Relaxed structures from a DFT study of F in place of N at the 180° domain wall on (10-10) in wurtzite GaN

They can include metastable forms and reference structures, such as a clean host or a free molecule. Learned potentials proposed many of the starting structures, and made any amorphous part.

The defect with the wall at one place (FGa108N107, charge +2), relaxed in r2SCAN+rVV10:
216
Lattice="10.3488 0 0 0 9.5308 0 0.0003 1.5883 24.8542" pbc="T T T"
N 2.844 2.295 0.968
Ga 4.823 2.295 0.986
N 8.018 2.295 0.969
Ga 9.997 2.295 0.986
N 2.844 5.472 0.969
Ga 4.823 5.472 0.986
N 8.018 5.472 0.97
Ga 9.996 5.472 0.988
N 2.844 8.649 0.968
Ga 4.823 8.649 0.986
N 8.018 8.649 0.969
Ga 9.997 8.649 0.986
Ga 2.216 0.707 1.849
Ga 7.39 0.707 1.849
Ga 2.216 3.884 1.849
Ga 7.39 3.884 1.85
Ga 2.216 7.061 1.849
Ga 7.39 7.061 1.85
N 0.277 0.707 1.862
N 5.451 0.707 1.863
N 0.277 3.884 1.863
N 5.451 3.884 1.863
N 0.277 7.061 1.863
N 5.451 7.061 1.863
N 2.855 0.707 3.691
Ga 4.801 0.707 3.702
N 8.03 0.707 3.691
Ga 9.975 0.707 3.701
N 2.855 3.884 3.691
Ga 4.801 3.884 3.702
N 8.03 3.884 3.691
Ga 9.975 3.883 3.701
N 2.855 7.061 3.691
Ga 4.801 7.061 3.702
N 8.03 7.061 3.691
Ga 9.975 7.061 3.702
N 0.268 2.295 4.608
Ga 2.214 2.295 4.592
N 5.442 2.295 4.609
Ga 7.388 2.295 4.592
N 0.268 5.472 4.608
Ga 2.214 5.472 4.592
N 5.442 5.472 4.609
Ga 7.388 5.472 4.592
N 0.268 8.65 4.608
Ga 2.214 8.649 4.592
N 5.442 8.649 4.609
Ga 7.388 8.649 4.592
N 2.864 2.295 6.437
Ga 4.803 2.295 6.446
N 8.038 2.295 6.437
Ga 9.976 2.295 6.444
N 2.864 5.472 6.437
Ga 4.803 5.472 6.445
N 8.038 5.472 6.437
Ga 9.976 5.471 6.443
N 2.864 8.649 6.437
Ga 4.803 8.65 6.445
N 8.038 8.649 6.437
Ga 9.976 8.65 6.443
N 0.256 0.707 7.33
Ga 2.235 0.707 7.308
N 5.43 0.707 7.331
Ga 7.408 0.707 7.309
N 0.256 3.883 7.33
Ga 2.235 3.884 7.308
N 5.43 3.884 7.331
Ga 7.408 3.884 7.309
N 0.256 7.061 7.327
Ga 2.236 7.061 7.308
N 5.429 7.061 7.33
Ga 7.408 7.061 7.308
Ga 0.325 0.708 9.255
N 2.303 0.706 9.266
Ga 5.499 0.706 9.259
N 7.478 0.707 9.265
Ga 0.325 3.882 9.255
N 2.303 3.884 9.266
Ga 5.499 3.884 9.259
N 7.478 3.883 9.265
Ga 0.323 7.06 9.25
N 2.3 7.06 9.266
Ga 5.497 7.061 9.258
N 7.476 7.061 9.265
Ga 2.938 2.295 10.118
Ga 8.107 2.295 10.122
Ga 2.936 5.473 10.124
Ga 8.103 5.473 10.124
Ga 2.936 8.648 10.124
Ga 8.103 8.648 10.124
N 4.876 2.295 10.161
N 10.049 2.295 10.164
N 4.874 5.472 10.161
N 10.044 5.472 10.155
N 4.874 8.649 10.161
N 10.044 8.649 10.155
Ga 0.372 2.295 11.966
N 2.308 2.295 11.989
Ga 5.535 2.295 11.976
N 7.481 2.295 11.99
Ga 0.36 5.489 11.954
N 2.3 5.472 11.993
Ga 5.533 5.479 11.977
N 7.479 5.473 11.991
Ga 0.359 8.632 11.954
N 2.3 8.649 11.993
Ga 5.533 8.642 11.977
N 7.479 8.648 11.991
Ga 2.959 3.883 12.869
N 4.897 3.885 12.903
Ga 8.104 3.885 12.878
N 10.061 3.876 12.904
Ga 2.946 7.061 12.894
N 4.893 7.061 12.91
Ga 8.113 7.061 12.892
N 10.068 7.06 12.914
Ga 2.959 10.239 12.869
N 4.897 10.236 12.903
Ga 8.104 10.237 12.878
N 10.061 10.245 12.904
Ga 0.442 4.08 14.621
Ga 0.443 10.04 14.62
N 2.318 3.883 14.744
Ga 5.504 3.904 14.726
N 7.488 3.894 14.736
Ga 0.361 7.06 14.736
N 2.305 7.061 14.746
Ga 5.538 7.061 14.732
N 7.49 7.061 14.742
N 2.319 10.238 14.744
Ga 5.504 10.218 14.726
N 7.488 10.227 14.736
F 10.088 2.297 15.648
Ga 2.951 2.295 15.663
N 4.908 2.295 15.663
Ga 7.833 2.295 15.662
Ga 2.965 5.489 15.676
N 4.903 5.477 15.665
Ga 8.107 5.482 15.671
N 10.065 5.466 15.675
Ga 2.966 8.632 15.676
N 4.904 8.644 15.665
Ga 8.107 8.639 15.671
N 10.065 8.655 15.674
N 2.32 2.295 17.497
Ga 5.505 2.295 17.529
N 7.49 2.295 17.507
Ga 0.377 5.482 17.515
N 2.316 5.473 17.496
Ga 5.538 5.478 17.508
N 7.489 5.472 17.496
Ga 0.377 8.639 17.515
N 2.316 8.648 17.496
Ga 5.538 8.643 17.508
N 7.489 8.649 17.496
Ga 0.448 2.295 17.757
Ga 2.966 3.906 18.437
N 4.902 3.889 18.419
Ga 8.109 3.897 18.434
N 10.064 3.893 18.412
Ga 2.955 7.061 18.434
N 4.899 7.061 18.414
Ga 8.12 7.061 18.431
N 10.071 7.061 18.411
Ga 2.966 10.215 18.437
N 4.902 10.233 18.419
Ga 8.109 10.224 18.434
N 10.064 10.228 18.412
N 2.302 3.884 20.246
N 7.481 3.883 20.248
N 2.304 7.061 20.248
N 7.478 7.061 20.247
N 2.302 10.238 20.246
N 7.481 10.238 20.248
Ga 0.357 3.899 20.303
Ga 5.53 3.886 20.277
Ga 0.357 7.061 20.268
Ga 5.529 7.061 20.268
Ga 0.357 10.223 20.303
Ga 5.53 10.236 20.277
Ga 2.947 2.295 21.175
N 4.89 2.295 21.165
Ga 8.117 2.295 21.176
N 10.064 2.295 21.162
Ga 2.947 5.475 21.177
N 4.89 5.473 21.166
Ga 8.113 5.476 21.177
N 10.059 5.48 21.169
Ga 2.947 8.646 21.177
N 4.89 8.648 21.166
Ga 8.113 8.646 21.177
N 10.059 8.642 21.169
Ga 0.348 2.295 23.031
N 2.287 2.295 22.992
Ga 5.521 2.295 23.027
N 7.462 2.295 22.994
Ga 0.348 5.475 23.032
N 2.286 5.472 22.994
Ga 5.521 5.473 23.027
N 7.461 5.472 22.995
Ga 0.348 8.647 23.032
N 2.286 8.649 22.994
Ga 5.521 8.649 23.027
N 7.461 8.649 22.995
Ga 2.914 3.884 23.89
N 4.892 3.884 23.889
Ga 8.086 3.884 23.891
N 10.065 3.884 23.888
Ga 2.914 7.061 23.891
N 4.891 7.061 23.89
Ga 8.085 7.061 23.893
N 10.064 7.061 23.892
Ga 2.914 10.238 23.89
N 4.892 10.238 23.889
Ga 8.086 10.237 23.891
N 10.065 10.237 23.888

The defect with the wall at one place (FGa108N107, charge +2), relaxed in r2SCAN+rVV10:
216
Lattice="10.3488 0 0 0 9.5308 0 0.0003 1.5883 24.8542" pbc="T T T"
N 2.868 2.295 0.97
Ga 4.847 2.295 0.963
N 8.044 2.295 0.972
Ga 10.021 2.295 0.956
N 2.866 5.472 0.971
Ga 4.845 5.471 0.964
N 8.042 5.471 0.972
Ga 10.019 5.473 0.961
N 2.866 8.648 0.971
Ga 4.845 8.649 0.964
N 8.042 8.65 0.972
Ga 10.019 8.647 0.961
Ga 2.241 0.707 1.829
Ga 7.408 0.707 1.829
Ga 2.241 3.883 1.829
Ga 7.408 3.882 1.829
Ga 2.236 7.06 1.827
Ga 7.406 7.06 1.823
N 0.3 0.706 1.86
N 5.47 0.707 1.866
N 0.299 3.884 1.86
N 5.47 3.883 1.866
N 0.295 7.06 1.87
N 5.468 7.06 1.867
N 2.864 0.707 3.696
Ga 4.811 0.713 3.682
N 8.043 0.706 3.699
Ga 9.983 0.723 3.659
N 2.864 3.882 3.696
Ga 4.811 3.876 3.682
N 8.043 3.884 3.699
Ga 9.983 3.866 3.659
N 2.862 7.06 3.695
Ga 4.809 7.06 3.681
N 8.036 7.06 3.695
Ga 9.971 7.06 3.672
N 0.275 2.295 4.618
Ga 2.23 2.295 4.597
N 5.45 2.295 4.615
Ga 7.397 2.295 4.598
N 0.283 5.48 4.609
Ga 2.24 5.471 4.583
N 5.446 5.47 4.608
Ga 7.385 5.473 4.574
N 0.283 8.64 4.608
Ga 2.24 8.649 4.582
N 5.446 8.65 4.608
Ga 7.384 8.648 4.574
Ga 9.901 5.273 6.325
Ga 9.901 8.847 6.324
N 2.853 2.295 6.446
Ga 4.805 2.295 6.437
N 8.038 2.295 6.45
Ga 9.981 2.295 6.44
N 2.854 5.462 6.441
Ga 4.838 5.452 6.431
N 8.025 5.473 6.449
N 8.025 8.647 6.449
N 2.854 8.658 6.44
Ga 4.838 8.668 6.431
N 0.278 0.7 7.378
Ga 2.236 0.716 7.375
N 5.439 0.711 7.368
Ga 7.377 0.723 7.38
N 0.278 3.888 7.379
Ga 2.236 3.873 7.375
N 5.439 3.878 7.368
Ga 7.377 3.866 7.38
F 0.261 7.059 7.353
Ga 2.507 7.06 7.366
N 5.436 7.06 7.366
Ga 7.392 7.06 7.368
N 2.854 0.706 9.199
Ga 4.805 0.712 9.212
N 8.027 0.707 9.2
Ga 9.966 0.716 9.219
N 2.854 3.883 9.199
Ga 4.805 3.877 9.212
N 8.027 3.882 9.2
Ga 9.966 3.873 9.219
N 2.853 7.06 9.211
Ga 4.837 7.06 9.232
N 8.024 7.06 9.2
Ga 9.897 7.06 9.459
N 0.272 2.294 10.114
Ga 2.223 2.294 10.134
N 5.444 2.295 10.118
Ga 7.388 2.295 10.138
Ga 7.378 5.449 10.141
N 0.279 5.461 10.115
Ga 2.233 5.458 10.137
N 5.441 5.466 10.122
N 0.278 8.658 10.115
Ga 2.233 8.662 10.137
N 5.441 8.654 10.122
Ga 7.378 8.671 10.141
N 8.042 5.471 11.949
N 8.041 8.649 11.949
N 2.865 2.294 11.95
Ga 4.815 2.295 11.971
N 8.039 2.294 11.951
Ga 9.986 2.294 11.972
N 2.862 5.472 11.952
Ga 4.813 5.47 11.98
Ga 9.987 5.456 12.006
N 2.862 8.648 11.952
Ga 4.813 8.65 11.98
Ga 9.987 8.664 12.006
N 0.284 3.875 12.872
Ga 2.23 3.879 12.88
N 5.454 3.882 12.869
Ga 7.396 3.88 12.881
N 0.279 7.06 12.866
Ga 2.226 7.06 12.879
N 5.453 7.06 12.868
Ga 7.396 7.06 12.879
N 0.284 10.244 12.872
Ga 2.23 10.24 12.88
N 5.454 10.238 12.869
Ga 7.396 10.24 12.881
N 2.883 3.883 14.699
Ga 4.823 3.882 14.73
N 8.057 3.883 14.697
Ga 9.996 3.88 14.736
N 2.882 7.06 14.697
Ga 4.822 7.06 14.73
N 8.057 7.06 14.696
Ga 9.995 7.06 14.735
N 2.883 10.237 14.699
Ga 4.823 10.237 14.73
N 8.057 10.236 14.697
Ga 9.996 10.239 14.736
N 0.28 2.294 15.596
Ga 2.259 2.294 15.597
N 5.453 2.294 15.594
Ga 7.431 2.294 15.596
N 0.279 5.471 15.592
Ga 2.258 5.471 15.595
N 5.453 5.471 15.593
Ga 7.43 5.471 15.595
N 0.279 8.649 15.592
Ga 2.258 8.648 15.595
N 5.453 8.648 15.593
Ga 7.43 8.648 15.595
Ga 0.348 2.295 17.547
N 2.326 2.294 17.529
Ga 5.521 2.294 17.544
N 7.5 2.294 17.527
Ga 0.347 5.471 17.544
N 2.325 5.471 17.527
Ga 5.521 5.471 17.544
N 7.5 5.471 17.527
Ga 0.347 8.648 17.544
N 2.325 8.648 17.527
Ga 5.521 8.648 17.544
N 7.5 8.648 17.527
Ga 2.954 3.883 18.409
N 4.893 3.883 18.422
Ga 8.127 3.883 18.408
N 10.067 3.883 18.422
Ga 2.953 7.06 18.408
N 4.893 7.06 18.422
Ga 8.127 7.06 18.408
N 10.067 7.06 18.421
Ga 2.954 10.236 18.409
N 4.893 10.237 18.422
Ga 8.127 10.237 18.408
N 10.067 10.236 18.422
N 7.489 3.883 20.25
N 2.314 7.06 20.25
N 7.489 7.06 20.25
Ga 0.369 3.883 20.261
N 2.314 3.883 20.25
Ga 5.543 3.883 20.261
Ga 0.369 7.06 20.26
Ga 5.543 7.06 20.261
Ga 0.369 10.236 20.26
N 2.314 10.237 20.25
Ga 5.543 10.237 20.261
N 7.489 10.237 20.25
Ga 2.956 2.295 21.152
N 4.902 2.295 21.168
Ga 8.13 2.295 21.152
N 10.076 2.294 21.168
Ga 2.956 5.472 21.152
N 4.902 5.472 21.168
Ga 8.13 5.472 21.152
N 10.076 5.472 21.168
Ga 2.957 8.648 21.152
N 4.902 8.648 21.168
Ga 8.13 8.648 21.152
N 10.076 8.648 21.168
Ga 0.368 2.294 23.003
N 2.307 2.295 22.997
Ga 5.541 2.294 23.004
N 7.481 2.295 22.997
Ga 0.368 5.472 23.003
N 2.307 5.472 22.997
Ga 5.541 5.472 23.004
N 7.481 5.471 22.997
Ga 0.368 8.648 23.003
N 2.306 8.648 22.997
Ga 5.541 8.648 23.005
N 7.48 8.648 22.997
Ga 2.936 3.883 23.868
N 4.915 3.883 23.89
Ga 8.108 3.883 23.868
N 10.088 3.883 23.887
Ga 2.936 7.06 23.869
N 4.914 7.06 23.891
Ga 8.109 7.06 23.868
N 10.088 7.06 23.89
Ga 2.936 10.237 23.868
N 4.914 10.237 23.891
Ga 8.109 10.237 23.868
N 10.088 10.236 23.89

The defect with the wall at one place (FGa108N107, charge +2), relaxed in r2SCAN+rVV10:
216
Lattice="10.3488 0 0 0 9.5308 0 0.0003 1.5883 24.8542" pbc="T T T"
N 2.849 2.296 0.968
Ga 4.828 2.295 0.976
N 8.024 2.296 0.968
Ga 10.002 2.295 0.975
N 2.849 5.473 0.968
Ga 4.828 5.473 0.976
N 8.024 5.473 0.968
Ga 10.002 5.473 0.976
N 2.849 8.649 0.968
Ga 4.828 8.649 0.976
N 8.024 8.65 0.968
Ga 10.002 8.65 0.975
Ga 2.221 0.707 1.84
Ga 7.395 0.707 1.84
Ga 2.221 3.884 1.84
Ga 7.395 3.884 1.84
Ga 2.221 7.061 1.84
Ga 7.395 7.061 1.84
N 0.282 0.707 1.86
N 5.456 0.707 1.861
N 0.282 3.884 1.86
N 5.456 3.884 1.861
N 0.282 7.061 1.86
N 5.456 7.061 1.861
N 2.86 0.707 3.69
Ga 4.805 0.707 3.692
N 8.034 0.707 3.69
Ga 9.98 0.707 3.69
N 2.86 3.884 3.69
Ga 4.805 3.884 3.692
N 8.034 3.884 3.689
Ga 9.979 3.883 3.69
N 2.86 7.061 3.69
Ga 4.805 7.061 3.692
N 8.034 7.061 3.689
Ga 9.979 7.062 3.69
N 0.272 2.295 4.607
Ga 2.218 2.296 4.582
N 5.446 2.296 4.607
Ga 7.391 2.296 4.582
N 0.272 5.473 4.604
Ga 2.218 5.473 4.583
N 5.445 5.473 4.607
Ga 7.39 5.473 4.582
N 0.272 8.65 4.607
Ga 2.218 8.649 4.582
N 5.446 8.649 4.607
Ga 7.391 8.649 4.582
N 2.868 2.296 6.436
Ga 4.808 2.296 6.437
N 8.041 2.296 6.436
Ga 9.978 2.294 6.432
N 2.867 5.472 6.437
Ga 4.807 5.473 6.436
N 8.04 5.473 6.435
Ga 9.976 5.472 6.428
N 2.868 8.649 6.436
Ga 4.808 8.649 6.437
N 8.041 8.649 6.436
Ga 9.978 8.651 6.432
N 0.258 0.707 7.331
Ga 2.24 0.707 7.296
N 5.433 0.707 7.33
Ga 7.41 0.707 7.298
N 0.257 3.884 7.322
Ga 2.241 3.884 7.302
N 5.433 3.885 7.33
Ga 7.41 3.884 7.301
N 0.257 7.061 7.322
Ga 2.241 7.061 7.302
N 5.433 7.06 7.33
Ga 7.41 7.06 7.301
Ga 0.339 0.707 9.247
Ga 0.32 3.901 9.233
Ga 0.32 7.044 9.233
N 2.308 0.707 9.263
Ga 5.505 0.707 9.253
N 7.486 0.707 9.262
N 2.297 3.884 9.269
Ga 5.502 3.891 9.253
N 7.484 3.885 9.264
N 2.297 7.061 9.269
Ga 5.502 7.054 9.253
N 7.484 7.06 9.264
Ga 2.951 2.295 10.107
Ga 8.097 2.296 10.118
Ga 2.936 5.473 10.133
Ga 8.104 5.473 10.134
Ga 2.951 8.65 10.107
Ga 8.097 8.649 10.118
N 4.882 2.297 10.155
N 10.045 2.288 10.159
N 4.875 5.473 10.163
N 10.049 5.473 10.169
N 4.882 8.648 10.155
N 10.045 8.657 10.159
Ga 0.44 2.49 11.876
Ga 0.441 8.454 11.875
N 2.314 2.294 11.992
Ga 5.5 2.316 11.98
N 7.481 2.306 11.983
Ga 0.358 5.473 11.991
N 2.299 5.473 11.994
Ga 5.534 5.473 11.986
N 7.482 5.473 11.991
Ga 5.5 8.629 11.98
N 7.481 8.639 11.983
N 2.314 8.651 11.992
Ga 2.958 3.901 12.923
N 4.897 3.889 12.913
Ga 8.1 3.894 12.917
N 10.059 3.878 12.923
Ga 2.959 7.044 12.923
N 4.897 7.056 12.913
Ga 8.1 7.051 12.917
N 10.059 7.067 12.923
Ga 2.946 10.238 12.91
N 4.903 10.238 12.911
Ga 7.826 10.238 12.908
F 10.081 10.238 12.889
N 2.312 3.885 14.745
N 7.485 3.884 14.744
N 2.312 7.06 14.745
N 7.485 7.061 14.744
N 2.318 10.238 14.745
Ga 0.374 3.894 14.764
Ga 5.535 3.89 14.757
Ga 0.374 7.051 14.764
Ga 5.535 7.055 14.757
Ga 5.503 10.238 14.778
N 7.487 10.238 14.755
Ga 0.447 10.238 15.009
Ga 2.963 2.318 15.687
N 4.9 2.301 15.667
Ga 8.106 2.309 15.683
N 10.061 2.305 15.661
Ga 2.951 5.473 15.683
N 4.896 5.473 15.663
Ga 8.117 5.473 15.68
N 10.068 5.473 15.66
Ga 2.963 8.627 15.687
N 4.9 8.644 15.667
Ga 8.106 8.636 15.683
N 10.062 8.64 15.661
Ga 0.357 2.311 17.55
N 2.301 2.296 17.495
Ga 5.531 2.297 17.523
N 7.48 2.295 17.497
Ga 0.357 5.473 17.515
N 2.303 5.473 17.497
Ga 5.529 5.473 17.514
N 7.477 5.473 17.496
Ga 0.357 8.634 17.55
N 2.301 8.649 17.495
Ga 5.531 8.648 17.523
N 7.48 8.65 17.497
Ga 2.943 3.888 18.432
N 4.889 3.885 18.414
Ga 8.109 3.888 18.432
N 10.058 3.892 18.417
Ga 2.943 7.058 18.432
N 4.889 7.06 18.414
Ga 8.109 7.057 18.432
N 10.058 7.053 18.417
Ga 2.944 10.238 18.431
N 4.889 10.238 18.413
Ga 8.113 10.238 18.431
N 10.064 10.238 18.411
N 2.297 3.884 20.248
N 7.471 3.884 20.249
N 2.297 7.061 20.248
N 7.471 7.061 20.249
N 2.297 10.238 20.247
N 7.472 10.238 20.248
Ga 0.349 3.887 20.272
Ga 5.522 3.885 20.267
Ga 0.349 7.058 20.272
Ga 5.522 7.06 20.267
Ga 0.35 10.238 20.271
Ga 5.522 10.238 20.267
Ga 2.941 2.296 21.168
N 4.885 2.296 21.165
Ga 8.113 2.296 21.168
N 10.059 2.296 21.163
Ga 2.94 5.473 21.169
N 4.884 5.473 21.166
Ga 8.112 5.473 21.17
N 10.057 5.473 21.168
Ga 2.941 8.65 21.168
N 4.885 8.649 21.165
Ga 8.113 8.649 21.169
N 10.059 8.649 21.164
Ga 0.347 2.296 23.017
N 2.286 2.295 22.994
Ga 5.521 2.296 23.017
N 7.461 2.296 22.994
Ga 0.347 5.473 23.02
N 2.286 5.473 22.994
Ga 5.521 5.473 23.018
N 7.46 5.473 22.995
Ga 0.347 8.649 23.017
N 2.286 8.65 22.994
Ga 5.521 8.649 23.017
N 7.461 8.649 22.994
Ga 2.915 3.884 23.883
N 4.893 3.884 23.887
Ga 8.088 3.884 23.883
N 10.067 3.884 23.887
Ga 2.915 7.061 23.883
N 4.893 7.061 23.887
Ga 8.089 7.061 23.883
N 10.067 7.061 23.887
Ga 2.915 10.238 23.883
N 4.893 10.238 23.887
Ga 8.089 10.238 23.882
N 10.067 10.238 23.886

The defect with the wall at one place (FGa108N107, charge +2), relaxed in r2SCAN+rVV10:
216
Lattice="10.3488 0 0 0 9.5308 0 0.0003 1.5883 24.8542" pbc="T T T"
N 2.851 2.296 0.968
Ga 4.83 2.296 0.975
N 8.026 2.295 0.969
Ga 10.004 2.295 0.976
N 2.851 5.473 0.968
Ga 4.83 5.473 0.974
N 8.026 5.473 0.968
Ga 10.004 5.473 0.976
N 2.851 8.65 0.968
Ga 4.83 8.65 0.975
N 8.026 8.65 0.968
Ga 10.004 8.65 0.975
Ga 2.224 0.707 1.841
Ga 7.398 0.707 1.842
Ga 2.224 3.884 1.841
Ga 7.398 3.884 1.841
Ga 2.224 7.061 1.841
Ga 7.398 7.061 1.841
N 0.285 0.707 1.86
N 5.459 0.707 1.859
N 0.285 3.884 1.859
N 5.459 3.884 1.859
N 0.285 7.061 1.859
N 5.459 7.061 1.859
N 2.864 0.707 3.69
Ga 4.809 0.707 3.689
N 8.039 0.707 3.69
Ga 9.983 0.707 3.689
N 2.864 3.884 3.688
Ga 4.809 3.884 3.688
N 8.039 3.884 3.689
Ga 9.983 3.884 3.688
N 2.864 7.061 3.689
Ga 4.809 7.061 3.688
N 8.039 7.061 3.689
Ga 9.983 7.061 3.688
N 0.278 2.295 4.606
Ga 2.227 2.296 4.588
N 5.452 2.296 4.604
Ga 7.401 2.296 4.588
N 0.279 5.473 4.603
Ga 2.228 5.473 4.588
N 5.452 5.473 4.604
Ga 7.401 5.473 4.588
N 0.278 8.649 4.606
Ga 2.227 8.649 4.588
N 5.452 8.649 4.604
Ga 7.401 8.649 4.588
N 2.865 2.297 6.439
Ga 4.814 2.297 6.426
N 8.04 2.297 6.439
Ga 9.987 2.296 6.426
N 2.865 5.472 6.439
Ga 4.814 5.472 6.426
N 8.04 5.472 6.438
Ga 9.987 5.472 6.421
N 2.865 8.648 6.439
Ga 4.814 8.648 6.427
N 8.04 8.648 6.439
Ga 9.987 8.649 6.426
Ga 2.223 0.707 7.319
Ga 7.395 0.707 7.321
Ga 2.223 3.886 7.328
Ga 7.393 3.885 7.327
Ga 2.223 7.059 7.328
Ga 7.393 7.059 7.327
N 0.277 0.707 7.359
N 5.452 0.707 7.352
N 0.278 3.885 7.354
N 5.449 3.884 7.355
N 0.278 7.059 7.354
N 5.449 7.06 7.355
N 2.883 0.707 9.176
Ga 4.825 0.707 9.175
N 8.043 0.707 9.183
Ga 9.973 0.707 9.17
N 2.871 3.887 9.188
Ga 4.814 3.891 9.179
N 8.044 3.885 9.185
Ga 9.976 3.899 9.165
Ga 9.976 7.045 9.165
N 2.872 7.058 9.188
Ga 4.814 7.053 9.179
N 8.044 7.059 9.185
Ga 2.27 2.289 10.034
Ga 7.41 2.298 10.04
Ga 7.41 8.647 10.04
Ga 2.27 8.656 10.035
N 0.267 2.294 10.065
N 5.436 2.298 10.078
N 0.258 5.472 10.094
Ga 2.244 5.472 10.065
N 5.436 5.472 10.083
Ga 7.412 5.472 10.059
N 5.436 8.647 10.078
N 0.267 8.65 10.064
Ga 0.388 2.488 11.926
Ga 0.387 8.457 11.925
N 2.298 2.293 12.019
Ga 5.476 2.312 11.999
N 7.505 2.303 12.003
Ga 0.324 5.473 12.024
N 2.297 5.473 12.024
Ga 5.501 5.473 12.012
N 7.484 5.473 12.014
Ga 5.476 8.633 11.999
N 7.505 8.641 12.002
N 2.298 8.652 12.018
Ga 2.948 3.897 12.913
N 4.881 3.885 12.913
Ga 8.087 3.896 12.912
N 10.035 3.886 12.943
Ga 2.948 7.048 12.913
Ga 8.087 7.049 12.912
N 4.881 7.06 12.913
N 10.035 7.059 12.943
Ga 2.934 10.238 12.901
N 4.885 10.238 12.909
Ga 7.845 10.238 12.902
F 10.064 10.237 12.878
N 2.308 3.884 14.745
N 7.478 3.884 14.746
N 2.308 7.061 14.745
N 7.478 7.061 14.746
N 2.316 10.238 14.749
Ga 0.373 3.895 14.78
Ga 5.531 3.889 14.761
Ga 0.373 7.05 14.779
Ga 5.531 7.056 14.761
Ga 5.503 10.238 14.776
N 7.484 10.238 14.753
Ga 0.453 10.238 15.035
Ga 2.959 2.319 15.686
N 4.896 2.299 15.666
Ga 8.099 2.308 15.682
N 10.056 2.305 15.666
Ga 2.945 5.473 15.681
N 4.89 5.473 15.661
Ga 8.109 5.473 15.679
N 10.062 5.473 15.667
Ga 2.959 8.626 15.686
N 4.896 8.646 15.666
Ga 8.099 8.637 15.682
N 10.056 8.64 15.666
N 2.298 2.296 17.496
Ga 5.528 2.297 17.523
N 7.477 2.295 17.498
Ga 0.355 5.473 17.521
N 2.3 5.473 17.497
Ga 5.525 5.473 17.514
N 7.473 5.473 17.497
N 2.298 8.649 17.496
Ga 5.528 8.648 17.523
N 7.477 8.65 17.498
Ga 0.355 2.312 17.557
Ga 0.354 8.633 17.557
Ga 2.941 3.888 18.433
N 4.886 3.885 18.414
Ga 8.105 3.888 18.432
N 10.055 3.892 18.421
Ga 2.941 7.057 18.433
N 4.886 7.06 18.414
Ga 8.106 7.057 18.432
N 10.055 7.053 18.421
Ga 2.941 10.238 18.431
N 4.887 10.238 18.413
Ga 8.11 10.238 18.432
N 10.062 10.238 18.414
N 2.295 3.884 20.249
N 2.295 7.061 20.249
N 2.296 10.238 20.248
N 7.471 10.238 20.249
Ga 0.347 3.887 20.275
Ga 5.52 3.885 20.267
N 7.469 3.884 20.25
Ga 0.347 7.058 20.275
Ga 5.52 7.061 20.267
N 7.469 7.061 20.25
Ga 0.348 10.238 20.274
Ga 5.521 10.238 20.267
Ga 2.939 2.296 21.169
N 4.883 2.296 21.164
Ga 8.112 2.296 21.169
N 10.057 2.296 21.165
Ga 2.939 5.473 21.17
N 4.883 5.473 21.165
Ga 8.111 5.473 21.171
N 10.056 5.473 21.169
Ga 2.939 8.649 21.169
N 4.883 8.649 21.164
Ga 8.112 8.649 21.169
N 10.057 8.649 21.165
Ga 0.347 2.296 23.018
N 2.286 2.296 22.994
Ga 5.521 2.296 23.016
N 7.46 2.296 22.995
Ga 0.347 5.473 23.021
N 2.286 5.473 22.995
Ga 5.521 5.473 23.017
N 7.46 5.473 22.996
Ga 0.347 8.65 23.019
N 2.286 8.65 22.994
Ga 5.521 8.649 23.016
N 7.461 8.65 22.995
Ga 2.915 3.884 23.883
N 4.893 3.884 23.886
Ga 8.088 3.884 23.884
N 10.067 3.884 23.888
Ga 2.915 7.061 23.883
N 4.893 7.061 23.886
Ga 8.088 7.061 23.884
N 10.067 7.061 23.887
Ga 2.915 10.238 23.883
N 4.893 10.238 23.886
Ga 8.088 10.238 23.884
N 10.067 10.238 23.887
